Relaxed structures from a DFT study of Ti at the coincidence interface of Ru(0001) with N-terminated wurtzite AlN(000-1)

They can include metastable forms and reference structures, such as a clean host or a free molecule. Learned potentials proposed many of the starting structures, and made any amorphous part.

A periodic cell (Al36N36Ru83Ti), relaxed in r2SCAN with the first 30 atoms held:
156
Lattice="8.1129 4.684 0 -8.1129 4.684 0 0 0 25.2926" pbc="T T T"
N 0.906 1.561 21.113
N -1.788 3.129 21.113
N 3.62 3.129 21.113
N -4.504 4.696 21.113
N 0.905 4.696 21.113
N 6.314 4.696 21.113
N -1.799 6.245 21.113
N 3.61 6.245 21.113
N 0.916 7.813 21.113
Al -2.707 1.585 21.735
Al 2.702 1.585 21.735
Al -5.381 3.128 21.735
Al 0.028 3.128 21.735
Al -2.707 4.673 21.735
Al 2.701 4.673 21.735
Al -0.002 6.269 21.735
Al -2.676 7.812 21.735
Al -0.003 9.357 21.735
Ru 0.454 0.797 24.233
Ru -3.598 3.129 24.205
Ru -0.901 3.12 24.233
Ru 1.81 3.129 24.205
Ru 4.508 3.12 24.233
Ru -4.94 5.469 24.233
Ru -2.25 5.481 24.233
Ru 0.469 5.469 24.233
Ru 3.159 5.481 24.233
Ru 5.878 5.469 24.233
Ru -0.894 7.813 24.205
Ru 1.803 7.804 24.233
Ru -0.893 1.567 1.022
Ru 1.834 1.574 1.01
Ru -4.958 3.887 1.017
Ru -2.261 3.928 1.017
Ru 0.452 3.887 1.012
Ru 3.147 3.927 1.012
Ru 5.86 3.889 1.017
Ru -3.597 6.251 1.022
Ru -0.872 6.256 1.016
Ru 1.812 6.251 1.022
Ru 4.538 6.256 1.016
Ru 0.444 8.611 1.017
Ru 0.465 0.795 3.128
Ru -3.597 3.13 3.135
Ru -0.9 3.129 3.129
Ru 4.507 3.129 3.128
Ru -4.947 5.465 3.129
Ru -2.24 5.478 3.133
Ru 0.463 5.463 3.127
Ru 3.168 5.477 3.13
Ru 5.871 5.465 3.132
Ru -0.893 7.813 3.134
Ru 1.803 7.813 3.132
Ru 1.811 3.129 3.15
Ru -0.892 1.567 5.284
Ru 1.811 1.566 5.274
Ru -4.95 3.908 5.274
Ru -2.248 3.91 5.275
Ru 0.456 3.91 5.273
Ru 3.163 3.91 5.273
Ru 5.868 3.911 5.272
Ru -3.598 6.252 5.285
Ru -0.895 6.252 5.273
Ru 1.811 6.251 5.285
Ru 4.517 6.253 5.275
Ru 0.459 8.592 5.273
Ru 0.45 0.778 7.41
Ru -3.598 3.13 7.422
Ru -0.881 3.128 7.415
Ru 1.811 3.129 7.425
Ru 4.528 3.125 7.409
Ru -4.954 5.482 7.414
Ru -2.252 5.464 7.425
Ru 0.457 5.484 7.409
Ru 3.157 5.461 7.415
Ru 5.867 5.481 7.424
Ru -0.893 7.814 7.426
Ru 1.821 7.809 7.424
Ru 1.773 1.592 9.521
Ru -4.945 3.943 9.537
Ru -2.22 3.89 9.538
Ru 0.5 3.931 9.522
Ru 3.161 3.864 9.522
Ru 5.876 3.947 9.536
Ru -0.928 6.242 9.537
Ru 4.486 6.24 9.538
Ru 0.487 8.568 9.537
Ru -0.882 1.573 9.555
Ru 1.811 6.24 9.555
Ru -3.606 6.257 9.555
Ru -3.599 3.132 11.544
Ru -0.895 7.816 11.549
Ru 0.375 0.653 11.603
Ru -0.702 3.122 11.581
Ru 4.674 3.12 11.603
Ru -2.321 5.334 11.602
Ru 3.065 5.309 11.582
Ru -5.04 5.641 11.582
Ru 0.386 5.614 11.604
Ru 5.789 5.61 11.602
Ru 1.97 7.811 11.601
Ti 1.808 3.133 12.157
N 0.011 0.018 13.697
N -2.68 1.55 13.678
N 2.685 1.624 13.659
N 0.068 3.124 13.659
N 5.404 3.126 13.698
N 2.676 4.641 13.659
N -2.691 4.715 13.679
N 0.015 6.243 13.698
N 2.687 7.807 13.678
Al -1.78 3.132 14.197
Al -4.51 4.702 14.197
Al 6.322 4.682 14.237
Al 3.607 6.237 14.197
Al -1.791 6.261 14.238
Al 0.899 7.814 14.237
Al 0.889 1.531 14.295
Al 3.655 3.131 14.295
Al 0.886 4.727 14.296
N -1.79 3.13 16.114
N -4.504 4.695 16.114
N 6.32 4.684 16.146
N 3.611 6.246 16.114
N -1.792 6.257 16.147
N 0.902 7.813 16.146
N 0.911 1.57 16.171
N 3.61 3.13 16.171
N 0.91 4.687 16.171
Al -2.697 1.569 16.706
Al -5.401 3.128 16.706
Al -0.001 3.129 16.741
Al -8.109 4.684 16.738
Al -2.698 4.69 16.706
Al 2.715 4.697 16.741
Al -5.397 6.245 16.741
Al 0.004 6.258 16.738
Al -2.69 7.813 16.738
N 0.006 0.004 18.632
N -2.699 1.571 18.613
N 2.713 1.566 18.632
N -5.398 3.129 18.613
N 0.006 3.129 18.632
N 5.418 3.129 18.632
N -2.699 4.687 18.613
N 2.712 4.692 18.632
N 0.006 6.253 18.632
Al 0.907 1.564 19.215
Al -1.797 3.129 19.211
Al 3.617 3.129 19.215
Al -4.499 4.689 19.211
Al 0.907 4.694 19.215
Al 6.314 4.696 19.212
Al -1.799 6.246 19.212
Al 3.614 6.252 19.211
Al 0.915 7.813 19.212

A periodic cell (Al36N36Ru83Ti), relaxed in r2SCAN with the first 30 atoms held:
156
Lattice="8.1129 4.684 0 -8.1129 4.684 0 0 0 25.2926" pbc="T T T"
N 0.906 1.561 21.113
N -1.788 3.129 21.113
N 3.62 3.129 21.113
N -4.504 4.696 21.113
N 0.905 4.696 21.113
N 6.314 4.696 21.113
N -1.799 6.245 21.113
N 3.61 6.245 21.113
N 0.916 7.813 21.113
Al -2.707 1.585 21.735
Al 2.702 1.585 21.735
Al -5.381 3.128 21.735
Al 0.028 3.128 21.735
Al -2.707 4.673 21.735
Al 2.701 4.673 21.735
Al -0.002 6.269 21.735
Al -2.676 7.812 21.735
Al -0.003 9.357 21.735
Ru 0.454 0.797 24.233
Ru -3.598 3.129 24.205
Ru -0.901 3.12 24.233
Ru 1.81 3.129 24.205
Ru 4.508 3.12 24.233
Ru -4.94 5.469 24.233
Ru -2.25 5.481 24.233
Ru 0.469 5.469 24.233
Ru 3.159 5.481 24.233
Ru 5.878 5.469 24.233
Ru -0.894 7.813 24.205
Ru 1.803 7.804 24.233
Ru -0.888 1.567 1.016
Ru 1.833 1.571 1.012
Ru -4.955 3.888 1.017
Ru -2.258 3.928 1.015
Ru 0.454 3.889 1.016
Ru 3.152 3.927 1.015
Ru 5.863 3.889 1.017
Ru -3.594 6.252 1.019
Ru -0.868 6.255 1.016
Ru 1.814 6.25 1.019
Ru 4.54 6.256 1.015
Ru 0.447 8.612 1.013
Ru 0.47 0.792 3.148
Ru -3.592 3.131 3.134
Ru -0.894 3.13 3.127
Ru 1.816 3.13 3.13
Ru 4.515 3.131 3.131
Ru -4.941 5.462 3.128
Ru -2.233 5.477 3.13
Ru 0.468 5.462 3.13
Ru 3.175 5.478 3.13
Ru 5.877 5.462 3.128
Ru -0.888 7.816 3.13
Ru 1.81 7.816 3.126
Ru -0.886 1.569 5.268
Ru 1.818 1.567 5.272
Ru -4.941 3.91 5.284
Ru -2.238 3.911 5.271
Ru 0.467 3.909 5.282
Ru 3.174 3.911 5.27
Ru 5.876 3.911 5.282
Ru -0.886 6.248 5.27
Ru 1.821 6.25 5.264
Ru -3.588 6.252 5.267
Ru 4.522 6.251 5.272
Ru 0.468 8.592 5.271
Ru 0.463 0.78 7.428
Ru -3.586 3.129 7.429
Ru -0.872 3.131 7.405
Ru 1.824 3.137 7.405
Ru 4.537 3.127 7.426
Ru -4.932 5.475 7.407
Ru -2.241 5.467 7.415
Ru 0.473 5.48 7.419
Ru 3.17 5.467 7.419
Ru 5.874 5.473 7.405
Ru -0.888 7.815 7.402
Ru 1.84 7.809 7.399
Ru -0.867 1.563 9.534
Ru 1.789 1.554 9.51
Ru -2.203 3.893 9.534
Ru 0.48 3.928 9.535
Ru 3.204 3.891 9.536
Ru -4.938 3.951 9.55
Ru 5.9 3.95 9.55
Ru -0.901 6.241 9.526
Ru 4.498 6.245 9.54
Ru 1.829 6.25 9.549
Ru 0.497 8.586 9.518
Ru -3.575 6.257 9.552
Ru -3.559 3.149 11.549
Ru 1.821 3.112 11.54
Ru -0.889 7.792 11.546
Ru -0.72 3.115 11.604
Ru 4.678 3.135 11.613
Ru -2.297 5.348 11.6
Ru 3.091 5.332 11.61
Ru -5.022 5.605 11.586
Ru 0.407 5.602 11.597
Ru 5.793 5.594 11.609
Ru 1.994 7.791 11.61
Ti 0.356 0.551 11.831
N 2.681 1.555 13.683
N -0.018 3.111 13.701
N 5.386 3.124 13.694
N -2.709 4.703 13.673
N 2.704 4.707 13.684
N 0.001 6.247 13.676
N 5.418 6.234 13.689
N 2.678 7.804 13.696
N 0.016 0.054 13.756
Al -1.814 3.127 14.236
Al 3.59 3.129 14.233
Al -4.519 4.685 14.229
Al 0.895 4.688 14.23
Al -1.808 6.252 14.238
Al 3.606 6.254 14.238
Al 0.894 7.811 14.249
Al 0.911 1.608 14.344
Al 6.301 4.685 14.256
N -1.811 3.13 16.147
N 3.595 3.127 16.144
N -4.509 4.688 16.142
N 0.9 4.686 16.142
N -1.802 6.254 16.144
N 3.608 6.255 16.146
N 0.905 1.579 16.205
N 6.306 4.685 16.158
N 0.895 7.811 16.155
Al -2.707 1.567 16.73
Al -5.411 3.128 16.725
Al -0.011 3.142 16.744
Al 5.402 3.127 16.727
Al -2.708 4.691 16.724
Al 2.702 4.692 16.724
Al 8.107 4.684 16.738
Al -5.397 6.25 16.746
Al -0.001 6.249 16.727
N 0 0.003 18.635
N -2.703 1.569 18.63
N 2.711 1.568 18.638
N -5.405 3.129 18.627
N 0.001 3.133 18.638
N 5.411 3.128 18.628
N -2.704 4.69 18.626
N 2.705 4.689 18.626
N 0.001 6.252 18.628
Al 0.902 1.565 19.21
Al -1.8 3.13 19.213
Al 3.612 3.131 19.213
Al -4.505 4.691 19.213
Al 0.903 4.695 19.213
Al 6.31 4.692 19.211
Al -1.802 6.249 19.21
Al 3.607 6.249 19.209
Al 0.908 7.812 19.211

A periodic cell (Al36N36Ru83Ti), relaxed in r2SCAN with the first 30 atoms held:
156
Lattice="8.1129 4.684 0 -8.1129 4.684 0 0 0 25.2926" pbc="T T T"
N 0.906 1.561 21.113
N -1.788 3.129 21.113
N 3.62 3.129 21.113
N -4.504 4.696 21.113
N 0.905 4.696 21.113
N 6.314 4.696 21.113
N -1.799 6.245 21.113
N 3.61 6.245 21.113
N 0.916 7.813 21.113
Al -2.707 1.585 21.735
Al 2.702 1.585 21.735
Al -5.381 3.128 21.735
Al 0.028 3.128 21.735
Al -2.707 4.673 21.735
Al 2.701 4.673 21.735
Al -0.002 6.269 21.735
Al -2.676 7.812 21.735
Al -0.003 9.357 21.735
Ru 0.454 0.797 24.233
Ru -3.598 3.129 24.205
Ru -0.901 3.12 24.233
Ru 1.81 3.129 24.205
Ru 4.508 3.12 24.233
Ru -4.94 5.469 24.233
Ru -2.25 5.481 24.233
Ru 0.469 5.469 24.233
Ru 3.159 5.481 24.233
Ru 5.878 5.469 24.233
Ru -0.894 7.813 24.205
Ru 1.803 7.804 24.233
Ru -0.888 1.57 1.02
Ru 1.839 1.574 1.017
Ru -4.952 3.892 1.016
Ru -2.255 3.93 1.023
Ru 0.455 3.891 1.017
Ru 3.153 3.93 1.018
Ru 5.864 3.892 1.018
Ru -3.592 6.253 1.019
Ru -0.866 6.258 1.016
Ru 1.816 6.253 1.02
Ru 4.543 6.259 1.015
Ru 0.45 8.614 1.018
Ru 0.476 0.798 3.133
Ru -3.586 3.135 3.143
Ru -0.891 3.135 3.138
Ru 1.823 3.135 3.136
Ru 4.518 3.136 3.131
Ru -4.935 5.469 3.138
Ru -2.229 5.482 3.14
Ru 0.469 5.469 3.137
Ru 3.179 5.482 3.132
Ru 5.88 5.472 3.137
Ru -0.882 7.82 3.135
Ru 1.813 7.819 3.132
Ru -0.88 1.568 5.267
Ru 1.825 1.574 5.277
Ru -4.943 3.922 5.27
Ru -2.232 3.919 5.306
Ru 0.479 3.923 5.269
Ru 3.177 3.918 5.277
Ru 5.88 3.919 5.275
Ru 4.53 6.25 5.271
Ru -3.59 6.263 5.268
Ru -0.873 6.262 5.271
Ru 1.825 6.259 5.271
Ru 0.473 8.602 5.276
Ru 0.476 0.797 7.425
Ru -3.584 3.141 7.402
Ru -0.864 3.137 7.397
Ru 1.829 3.138 7.429
Ru 4.546 3.14 7.426
Ru -4.926 5.489 7.427
Ru -2.231 5.483 7.406
Ru 0.48 5.488 7.429
Ru 3.175 5.48 7.427
Ru 5.889 5.495 7.428
Ru -0.875 7.829 7.425
Ru 1.839 7.818 7.427
Ru 1.808 1.571 9.548
Ru 3.212 3.901 9.545
Ru 5.896 3.953 9.546
Ru -0.88 6.256 9.54
Ru 0.512 8.586 9.546
Ru -0.871 1.568 9.562
Ti -2.205 3.904 9.607
Ru -4.927 3.96 9.551
Ru 0.495 3.959 9.552
Ru 4.52 6.245 9.552
Ru -3.581 6.266 9.562
Ru 1.838 6.27 9.566
Ru 0.414 0.669 11.615
Ru 1.863 3.139 11.562
Ru 4.694 3.141 11.616
Ru -3.545 3.154 11.575
Ru -2.278 5.367 11.618
Ru 3.116 5.36 11.609
Ru -4.987 5.605 11.617
Ru 0.406 5.603 11.614
Ru 5.822 5.618 11.622
Ru -0.858 7.823 11.554
Ru 1.99 7.816 11.63
Ru -0.674 3.106 11.653
N -0.013 0.011 13.682
N -0.034 3.116 13.736
N 5.373 3.11 13.692
N -2.727 4.671 13.682
N 2.693 4.693 13.677
N -5.41 6.225 13.688
N -0.01 6.222 13.688
N 5.407 6.223 13.691
N 2.651 7.794 13.706
Al 0.891 1.559 14.248
Al -1.825 3.113 14.248
Al 3.585 3.117 14.24
Al -4.527 4.664 14.243
Al 0.888 4.674 14.249
Al 6.295 4.668 14.243
Al -1.827 6.23 14.231
Al 3.591 6.247 14.238
Al 0.868 7.799 14.247
N 3.589 3.12 16.147
N -4.518 4.674 16.149
N 6.302 4.674 16.149
N -1.813 6.241 16.142
N 3.599 6.245 16.146
N 0.896 1.558 16.152
N -1.822 3.118 16.156
N 0.897 4.679 16.154
N 0.879 7.803 16.152
Al -0.011 3.119 16.722
Al 5.397 3.117 16.723
Al -2.716 4.68 16.727
Al 2.697 4.683 16.729
Al 8.103 4.682 16.73
Al -5.416 6.24 16.728
Al -0.012 6.24 16.727
Al 5.399 6.239 16.728
Al 2.69 7.802 16.724
N 2.702 1.563 18.629
N -0.001 3.123 18.627
N 5.407 3.122 18.627
N -2.708 4.684 18.63
N 2.703 4.684 18.63
N 8.11 4.684 18.631
N -0.004 6.246 18.629
N 5.405 6.245 18.63
N 2.702 7.806 18.627
Al 0.899 1.561 19.208
Al -1.801 3.123 19.207
Al 3.608 3.124 19.208
Al -4.511 4.687 19.208
Al 0.898 4.687 19.207
Al 6.307 4.687 19.209
Al -1.807 6.243 19.209
Al 3.603 6.244 19.209
Al 0.902 7.807 19.208

A slab (Al36N36Ru84Ti, net moment 1.7 μB), relaxed in r2SCAN with the first 30 atoms held:
157
Lattice="8.1129 4.684 0 -8.1129 4.684 0 0 0 36.14" pbc="T T F"
N 0.907 1.561 13.848
N -1.787 3.129 13.848
N 3.621 3.129 13.848
N -4.502 4.696 13.848
N 0.906 4.696 13.848
N 6.315 4.696 13.848
N -1.798 6.245 13.848
N 3.611 6.245 13.848
N 0.917 7.813 13.848
Al -2.706 1.585 14.47
Al 2.703 1.585 14.47
Al -5.38 3.128 14.47
Al 0.029 3.128 14.47
Al -2.706 4.672 14.47
Al 2.702 4.672 14.47
Al -0.001 6.269 14.47
Al -2.675 7.812 14.47
Al -0.002 9.356 14.47
Ru -3.597 3.128 16.94
Ru 1.811 3.128 16.94
Ru -0.893 7.812 16.94
Ru 0.455 0.797 16.967
Ru -0.9 3.12 16.967
Ru 4.509 3.12 16.967
Ru -4.939 5.469 16.967
Ru -2.249 5.481 16.967
Ru 0.47 5.468 16.967
Ru 3.16 5.481 16.967
Ru 5.879 5.468 16.967
Ru 1.804 7.804 16.967
Ti 1.812 3.128 5.45
N 2.631 1.712 6.354
N 0.178 3.129 6.352
N 2.631 4.545 6.354
N -2.689 1.556 6.551
N -5.412 3.129 6.564
N -2.689 4.702 6.551
N 0.003 6.263 6.566
N -2.68 7.813 6.571
N 0.003 9.363 6.564
Al -1.811 3.129 6.904
Al -4.486 4.685 6.908
Al 6.334 4.67 6.932
Al -1.779 6.271 6.932
Al 3.627 6.257 6.908
Al 0.876 7.813 6.938
Al 0.84 1.445 7.114
Al 3.755 3.129 7.116
Al 0.84 4.812 7.114
N -1.756 3.128 8.864
N -4.519 4.721 8.864
N 6.317 4.692 8.94
N -1.796 6.249 8.94
N 3.594 6.22 8.865
N 0.914 7.813 8.94
N 0.918 1.582 8.965
N 3.598 3.128 8.966
N 0.918 4.676 8.965
Al -2.694 1.566 9.397
Al -5.402 3.128 9.404
Al -2.694 4.691 9.396
Al 0.002 3.128 9.505
Al 2.716 4.695 9.506
Al -5.398 6.246 9.506
Al -0.003 6.27 9.452
Al -2.673 7.813 9.452
Al -0.002 9.355 9.451
N 0.009 0.006 11.384
N -2.702 1.577 11.352
N -5.388 3.129 11.354
N 0.007 3.128 11.401
N 5.418 3.129 11.385
N -2.702 4.68 11.351
N 2.714 4.691 11.401
N -5.399 6.25 11.401
N 0.008 6.252 11.384
Al 0.905 1.558 11.937
Al -1.803 3.129 11.923
Al 3.625 3.129 11.937
Al -4.494 4.683 11.924
Al 0.905 4.699 11.937
Al 6.314 4.699 11.911
Al -1.799 6.242 11.911
Al 3.619 6.258 11.924
Al 0.92 7.813 11.912
Ru -0.892 1.567 19.045
Ru 1.835 1.571 19.042
Ru -4.957 3.888 19.042
Ru -2.259 3.928 19.042
Ru 0.452 3.888 19.043
Ru 3.149 3.928 19.042
Ru 5.861 3.888 19.043
Ru -3.596 6.251 19.045
Ru -0.869 6.255 19.042
Ru 1.812 6.251 19.045
Ru 4.539 6.255 19.042
Ru 0.445 8.612 19.042
Ru 0.465 0.794 21.161
Ru -3.597 3.128 21.162
Ru -0.903 3.129 21.161
Ru 1.812 3.128 21.162
Ru 4.506 3.129 21.161
Ru -4.946 5.462 21.161
Ru -2.239 5.478 21.161
Ru 0.463 5.462 21.161
Ru 3.17 5.478 21.161
Ru 5.871 5.462 21.161
Ru -0.893 7.812 21.162
Ru 1.802 7.813 21.161
Ru -0.893 1.566 23.306
Ru 1.813 1.567 23.308
Ru -4.951 3.907 23.307
Ru -2.247 3.91 23.308
Ru 0.458 3.907 23.307
Ru 3.162 3.91 23.308
Ru 5.867 3.907 23.307
Ru -3.598 6.25 23.306
Ru -0.892 6.251 23.308
Ru 1.811 6.25 23.306
Ru 4.517 6.251 23.308
Ru 0.458 8.594 23.308
Ru 0.459 0.785 25.447
Ru -3.597 3.129 25.447
Ru -0.891 3.128 25.447
Ru 1.811 3.129 25.447
Ru 4.517 3.128 25.447
Ru -4.95 5.471 25.447
Ru -2.246 5.469 25.447
Ru 0.459 5.471 25.447
Ru 3.163 5.469 25.447
Ru 5.867 5.471 25.447
Ru -0.893 7.813 25.447
Ru 1.813 7.812 25.447
Ru -0.891 1.569 27.58
Ru 1.814 1.568 27.581
Ru -4.947 3.91 27.581
Ru -2.243 3.911 27.581
Ru 0.462 3.91 27.581
Ru 3.166 3.911 27.581
Ru 5.871 3.91 27.581
Ru -3.595 6.253 27.58
Ru -0.89 6.252 27.581
Ru 1.814 6.253 27.58
Ru 4.518 6.252 27.581
Ru 0.462 8.595 27.581
Ru 0.463 0.788 29.626
Ru -3.595 3.13 29.626
Ru -0.891 3.13 29.626
Ru 1.814 3.13 29.626
Ru 4.518 3.13 29.626
Ru -4.946 5.471 29.626
Ru -2.241 5.472 29.626
Ru 0.462 5.471 29.626
Ru 3.167 5.472 29.626
Ru 5.871 5.471 29.626
Ru -0.89 7.814 29.626
Ru 1.814 7.814 29.626

A slab (Al36N36Ru83Ti, net moment 5.8 μB), relaxed in r2SCAN with the first 30 atoms held:
156
Lattice="8.1129 4.684 0 -8.1129 4.684 0 0 0 36.14" pbc="T T F"
N 0.907 1.561 13.848
N -1.787 3.129 13.848
N 3.621 3.129 13.848
N -4.502 4.696 13.848
N 0.906 4.696 13.848
N 6.315 4.696 13.848
N -1.798 6.245 13.848
N 3.611 6.245 13.848
N 0.917 7.813 13.848
Al -2.706 1.585 14.47
Al 2.703 1.585 14.47
Al -5.38 3.128 14.47
Al 0.029 3.128 14.47
Al -2.706 4.672 14.47
Al 2.702 4.672 14.47
Al -0.001 6.269 14.47
Al -2.675 7.812 14.47
Al -0.002 9.356 14.47
Ru -3.597 3.128 16.94
Ru 1.811 3.128 16.94
Ru -0.893 7.812 16.94
Ru 0.455 0.797 16.967
Ru -0.9 3.12 16.967
Ru 4.509 3.12 16.967
Ru -4.939 5.469 16.967
Ru -2.249 5.481 16.967
Ru 0.47 5.468 16.967
Ru 3.16 5.481 16.967
Ru 5.879 5.468 16.967
Ru 1.804 7.804 16.967
N 0.009 0.006 6.502
N -2.695 4.69 6.502
N 2.713 4.69 6.502
N -2.695 1.567 6.647
N 2.713 1.567 6.647
N -5.4 3.129 6.647
N 0.009 3.128 6.647
N 5.418 3.129 6.647
N 0.009 6.251 6.647
Al 0.874 1.504 6.974
Al -1.83 3.191 6.974
Al 3.579 3.191 6.974
Al -4.426 4.69 6.974
Al 0.982 4.69 6.974
Al 6.391 4.69 6.974
Al -1.83 6.188 6.974
Al 3.579 6.189 6.974
Al 0.874 7.875 6.974
N 0.917 1.579 8.921
N -1.787 3.117 8.921
N 3.622 3.117 8.921
N -4.512 4.69 8.921
N 0.896 4.69 8.921
N 6.305 4.69 8.921
N -1.787 6.263 8.921
N 3.621 6.263 8.921
N 0.918 7.801 8.921
Al 0.009 0.005 9.43
Al -2.696 4.689 9.43
Al 2.713 4.689 9.43
Al -2.696 1.568 9.467
Al 2.713 1.568 9.466
Al -5.399 3.129 9.466
Al 0.01 3.129 9.467
Al 5.418 3.129 9.466
Al 0.008 6.252 9.467
N 0.008 0.004 11.364
N -2.697 1.569 11.383
N 2.712 1.569 11.383
N -5.398 3.129 11.383
N 0.011 3.129 11.383
N 5.419 3.129 11.383
N -2.697 4.688 11.364
N 2.712 4.688 11.364
N 0.008 6.253 11.383
Al 0.908 1.562 11.928
Al -1.792 3.131 11.928
Al 3.617 3.131 11.928
Al -4.498 4.693 11.928
Al 0.911 4.693 11.928
Al 6.319 4.693 11.928
Al -1.797 6.247 11.928
Al 3.612 6.247 11.928
Al 0.912 7.814 11.928
Ru -0.892 1.567 19.046
Ru 1.835 1.574 19.041
Ru -4.957 3.887 19.043
Ru -2.26 3.928 19.043
Ru 0.454 3.886 19.041
Ru 3.148 3.927 19.041
Ru 5.861 3.887 19.044
Ru -3.596 6.251 19.046
Ru -0.869 6.256 19.043
Ru 1.812 6.251 19.046
Ru 4.539 6.255 19.043
Ru 0.445 8.612 19.043
Ru 0.465 0.796 21.161
Ru -3.597 3.129 21.161
Ru -0.901 3.128 21.16
Ru 1.812 3.128 21.179
Ru 4.506 3.128 21.16
Ru -4.945 5.463 21.16
Ru -2.24 5.479 21.161
Ru 0.464 5.462 21.16
Ru 3.168 5.478 21.16
Ru 5.872 5.463 21.161
Ru -0.892 7.812 21.161
Ru 1.802 7.812 21.161
Ru -0.893 1.566 23.315
Ru 1.813 1.567 23.308
Ru -4.949 3.907 23.306
Ru -2.248 3.909 23.306
Ru 0.458 3.907 23.308
Ru 3.162 3.91 23.308
Ru 5.868 3.906 23.306
Ru 1.811 6.25 23.316
Ru -3.598 6.251 23.316
Ru -0.891 6.253 23.306
Ru 4.517 6.253 23.307
Ru 0.456 8.593 23.306
Ru 0.455 0.787 25.438
Ru -3.597 3.129 25.444
Ru -0.892 3.124 25.438
Ru 4.518 3.124 25.438
Ru -4.945 5.474 25.438
Ru 0.463 5.474 25.438
Ru 3.159 5.472 25.438
Ru -0.892 7.813 25.444
Ru 1.812 3.129 25.463
Ru -2.246 5.47 25.452
Ru 5.868 5.472 25.452
Ru 1.813 7.812 25.452
Ru -0.881 1.574 27.591
Ru 1.815 1.58 27.584
Ru -4.947 3.906 27.576
Ru -2.246 3.914 27.575
Ru 0.472 3.905 27.584
Ru 3.157 3.906 27.584
Ru 5.876 3.914 27.576
Ru 1.814 6.243 27.591
Ru -3.603 6.258 27.591
Ru -0.894 6.254 27.576
Ru 4.524 6.255 27.576
Ru 0.463 8.59 27.576
Ru 0.447 0.76 29.631
Ru -3.594 3.13 29.634
Ru -0.923 3.131 29.63
Ru 4.551 3.13 29.63
Ru -4.931 5.446 29.63
Ru -2.241 5.473 29.627
Ru 0.448 5.498 29.63
Ru 3.184 5.501 29.63
Ru 5.871 5.472 29.627
Ru -0.89 7.814 29.634
Ru 1.815 7.814 29.627
Ti 1.815 3.13 29.735
